Relaxed structures from a DFT study of interstitial Cl in amorphous InGaZnO4

They can include metastable forms and reference structures, such as a clean host or a free molecule. Learned potentials proposed many of the starting structures, and made any amorphous part.

A periodic cell (ClGa24In24O96Zn24, charge -1), relaxed in r2SCAN:
169
Lattice="12.9591 0 0 0 12.9591 0 0 0 12.9591" pbc="T T T"
O 7.556 0.399 0.17
Zn 1.19 10.188 0.227
O 10.431 0.606 0.278
O 3.367 5.848 0.335
In 5.41 6.178 0.399
In 10.311 2.647 0.577
Zn 11.301 9.804 0.613
Zn 8.755 8.277 0.802
In 12.012 6.913 0.965
O 0.469 0.965 1.181
O 7.667 6.758 1.19
O 2.795 9.699 1.171
Zn 11.872 12.747 1.165
O 9.647 4.49 1.26
O 12.668 10.982 1.332
O 6.616 2.552 1.526
In 2.526 4.374 1.626
O 10.459 8.321 1.571
In 4.382 11.028 1.637
O 6.128 9.593 1.7
O 8.967 11.405 1.74
Ga 7.102 0.832 1.918
O 3.538 12.882 1.857
O 3.972 2.959 2.098
O 0.815 7.014 2.233
Zn 1.659 12.69 2.163
O 5.629 5.361 2.281
Ga 7.373 10.812 2.393
O 0.63 3.991 2.483
O 6.206 12.28 2.518
O 10.958 2.51 2.622
In 2.288 8.354 2.64
Ga 5.621 3.558 2.716
Ga 3.68 1.383 2.95
O 11.463 6.008 2.957
Ga 7.634 6.277 2.995
O 8.492 0.992 3.122
In 12.904 2.076 3.102
O 4.166 7.696 3.056
Zn 9.844 12.511 3.246
O 11.727 12.583 3.203
In 10.166 4.321 3.317
Ga 0.345 5.603 3.308
Ga 12.584 10.933 3.292
O 1.443 11.189 3.336
O 1.92 1.318 3.547
O 2.849 5.269 3.571
Zn 10.607 7.864 3.636
O 8.118 4.602 3.665
O 4.237 10.694 3.85
Ga 4.594 6.02 3.865
In 5.515 9.011 3.944
O 11.874 9.39 3.954
O 7.399 9.994 4.008
O 8.806 7.308 4.129
O 5.085 1.36 4.165
O 6.336 6.964 4.157
O 5.355 4.14 4.505
Zn 5.142 12.352 4.478
O 1.914 8.832 4.656
Ga 2.438 10.802 4.905
In 8.031 1.06 5.089
O 0.524 5.504 5.124
O 12.935 1.771 5.191
O 9.41 12.079 5.174
Zn 7.171 4.499 5.328
O 10.844 4.08 5.377
O 3.056 12.627 5.375
Ga 1.753 1.175 5.476
In 2.428 4.765 5.619
O 11.287 7.237 5.608
Ga 7.508 7.658 5.569
Zn 8.055 10.729 5.62
O 4.038 6.288 5.747
In 12.887 8.922 5.77
O 6.726 12.488 5.762
O 2.767 2.721 5.92
O 0.57 10.961 5.85
In 4.884 2.553 6.016
Ga 11.83 5.497 5.962
O 7.079 2.663 6.058
O 5.988 8.75 6.062
Zn 11.439 2.334 6.228
In 3.025 8.083 6.372
O 9.605 1.494 6.535
O 8.669 8.932 6.483
O 7.124 6.027 6.597
O 3.258 10.16 6.564
Ga 10.246 8.011 6.93
Ga 9.948 12.592 6.865
O 1.135 7.939 7.19
O 1.393 0.365 7.271
O 11.399 9.389 7.287
Ga 0.14 11.895 7.32
Ga 5.354 6.023 7.372
In 3.38 12.136 7.42
O 4.818 4.215 7.533
O 4.721 1.036 7.569
O 11.559 12.819 7.633
Ga 6.275 12.866 7.569
Zn 8.169 2.453 7.697
O 2.094 5.136 7.709
O 12.165 5.493 7.753
O 5.318 11.392 7.868
O 4.314 7.477 8.024
In 5.435 9.384 8.036
O 8.841 11.641 7.992
O 12.409 2.49 8.148
O 9.647 6.861 8.213
Zn 8.667 9.751 8.389
Zn 8.1 5.729 8.491
O 7.336 0.95 8.555
Zn 1.295 1.752 8.627
Ga 3.344 4.238 8.678
In 0.838 6.565 8.678
O 8.387 3.86 8.905
Ga 12.177 4.106 8.914
O 0.165 11.067 9.016
Zn 11.928 9.55 9.135
O 6.248 6.072 9.183
O 7.12 9.056 9.225
Zn 11.633 0.979 9.293
O 2.849 2.595 9.292
O 2.792 12.364 9.399
Zn 8.582 12.914 9.594
In 4.54 1.425 9.807
O 12.323 7.721 9.836
O 4.228 9.452 9.832
O 9.894 1.41 9.854
O 10.003 9.279 9.882
O 10.82 4.409 10.146
O 0.464 4.72 10.162
O 3.872 5.187 10.223
In 10.364 7.028 10.194
In 4.071 7.422 10.164
Ga 1.155 12.039 10.23
Ga 9.405 3.146 10.254
O 0.337 0.783 10.4
Zn 5.906 4.572 10.384
O 2.021 7.128 10.442
O 5.397 12.613 10.354
Zn 7.064 7.614 10.473
O 5.83 2.704 10.78
O 8.498 6.405 10.809
In 3.885 11.196 10.852
Ga 9.106 10.129 11.229
O 8.287 11.811 11.159
Zn 0.516 7.751 11.452
In 2.215 5.216 11.598
O 1.812 10.993 11.562
Ga 12.085 4.802 11.662
O 5.484 7.632 11.807
Zn 6.44 12.429 11.875
O 8.792 3.193 11.987
Cl 3.15 0.867 12.062
O 10.782 6.167 12.22
O 7.977 9.064 12.22
In 0.814 1.913 12.28
O 11.995 3.08 12.329
O 6.566 4.833 12.29
O 10.334 10.886 12.37
Zn 6.767 2.815 12.482
O 0.368 5.938 12.515
In 8.643 5.35 12.637
O 5.147 11.016 12.566
O 1.977 3.522 12.717
Zn 6.053 9.308 12.674
O 12.815 8.706 12.896
Ga 9.154 12.292 12.958

A periodic cell (ClGa24In24O96Zn24, charge -1), relaxed in HSE06:
169
Lattice="12.9591 0 0 0 12.9591 0 0 0 12.9591" pbc="T T T"
Ga 9.138 12.303 0.007
O 7.537 0.41 0.172
Zn 1.198 10.177 0.217
O 10.414 0.611 0.303
O 3.382 5.83 0.315
In 5.416 6.158 0.378
In 10.334 2.649 0.569
Zn 11.321 9.809 0.588
Zn 8.768 8.268 0.798
In 12.032 6.924 0.954
O 0.459 0.977 1.198
O 7.686 6.748 1.194
O 2.776 9.703 1.207
Zn 11.865 12.757 1.193
O 9.648 4.469 1.251
O 12.68 10.984 1.327
O 6.612 2.557 1.536
In 2.542 4.38 1.615
O 10.483 8.32 1.551
In 4.359 11.029 1.636
O 6.088 9.61 1.702
O 8.922 11.41 1.735
Ga 7.101 0.841 1.923
O 3.522 12.879 1.854
O 3.969 2.958 2.086
O 0.82 7.031 2.237
Zn 1.648 12.696 2.193
O 5.613 5.375 2.268
Ga 7.331 10.824 2.386
O 0.658 4.009 2.473
O 6.186 12.299 2.512
O 10.993 2.53 2.607
Ga 5.606 3.575 2.698
In 2.287 8.361 2.669
Ga 3.679 1.384 2.938
O 11.475 6.004 2.936
Ga 7.651 6.302 3
O 8.474 0.985 3.144
In 12.931 2.116 3.101
O 4.152 7.713 3.097
O 11.686 12.536 3.202
In 10.183 4.321 3.301
Ga 0.355 5.613 3.297
Ga 12.573 10.914 3.277
Zn 9.808 12.479 3.256
O 1.418 11.203 3.371
O 1.928 1.329 3.55
O 2.865 5.264 3.567
Zn 10.621 7.86 3.63
O 8.156 4.642 3.67
Ga 4.597 6.029 3.864
O 4.227 10.698 3.85
In 5.501 9.023 3.961
O 11.887 9.38 3.972
O 7.37 10.007 3.997
O 6.338 6.972 4.147
O 8.802 7.351 4.122
O 5.058 1.359 4.171
O 5.364 4.139 4.489
Zn 5.133 12.356 4.475
O 1.91 8.837 4.672
Ga 2.427 10.8 4.923
In 8.023 1.046 5.102
O 0.534 5.493 5.108
O 12.944 1.77 5.174
O 9.395 12.062 5.19
Zn 7.174 4.489 5.307
O 10.867 4.076 5.356
O 3.043 12.622 5.393
Ga 1.76 1.184 5.48
In 2.437 4.775 5.612
O 11.288 7.22 5.611
Ga 7.504 7.662 5.564
Zn 8.06 10.7 5.61
O 4.033 6.299 5.749
In 12.888 8.928 5.787
O 6.717 12.493 5.767
O 2.775 2.737 5.906
O 0.591 10.94 5.904
In 4.881 2.555 6.006
Ga 11.848 5.487 5.952
O 7.073 2.655 6.05
O 6.001 8.761 6.063
Zn 11.445 2.327 6.218
In 3.023 8.084 6.381
O 9.599 1.479 6.523
O 8.676 8.916 6.492
O 7.124 6.028 6.58
O 3.275 10.149 6.567
Ga 10.25 7.988 6.93
Ga 9.945 12.584 6.869
O 1.139 7.924 7.185
O 1.394 0.377 7.274
O 11.399 9.36 7.293
Ga 0.147 11.91 7.338
Ga 5.364 6.024 7.371
In 3.38 12.13 7.422
O 4.816 4.224 7.52
O 4.719 1.042 7.567
O 11.562 12.832 7.609
Ga 6.258 12.869 7.562
Zn 8.159 2.432 7.696
O 2.098 5.141 7.7
O 12.177 5.481 7.742
O 5.31 11.394 7.877
O 4.333 7.479 8.027
In 5.434 9.391 8.036
O 8.872 11.629 8.014
O 12.416 2.495 8.155
O 9.651 6.862 8.232
Zn 8.669 9.738 8.398
Zn 8.114 5.703 8.453
O 7.334 0.928 8.551
Zn 1.302 1.747 8.65
Ga 3.348 4.246 8.666
In 0.834 6.559 8.669
O 8.427 3.846 8.885
Ga 12.183 4.108 8.915
O 0.129 11.09 9.038
Zn 11.911 9.552 9.14
O 6.278 6.053 9.169
O 7.109 9.051 9.218
Zn 11.638 0.979 9.283
O 2.87 2.601 9.28
O 2.772 12.335 9.384
Zn 8.591 12.906 9.595
In 4.549 1.439 9.804
O 12.312 7.711 9.825
O 4.229 9.452 9.832
O 9.901 1.403 9.858
O 9.991 9.279 9.91
Ga 9.422 3.139 10.249
O 10.836 4.393 10.15
O 0.468 4.729 10.158
O 3.872 5.2 10.21
In 10.358 7.037 10.207
In 4.053 7.435 10.159
Ga 1.148 12.042 10.24
O 0.341 0.787 10.411
Zn 5.898 4.576 10.391
O 2.02 7.117 10.425
Zn 7.054 7.59 10.45
O 5.361 12.63 10.374
O 5.828 2.706 10.778
In 3.875 11.195 10.838
O 8.514 6.434 10.858
Ga 9.092 10.136 11.25
O 8.275 11.815 11.173
Zn 0.502 7.724 11.434
In 2.221 5.213 11.59
O 1.819 10.995 11.559
Ga 12.097 4.801 11.66
O 5.472 7.618 11.797
Zn 6.422 12.406 11.885
Cl 3.118 0.869 12.044
O 8.808 3.195 11.978
O 10.806 6.162 12.216
O 7.967 9.089 12.249
In 0.819 1.917 12.3
O 12.011 3.083 12.332
O 6.581 4.829 12.29
O 10.319 10.898 12.382
Zn 6.789 2.808 12.476
O 0.381 5.936 12.513
In 8.653 5.34 12.643
O 5.118 11.004 12.561
O 1.974 3.53 12.711
Zn 6.039 9.3 12.675
O 12.824 8.703 12.877
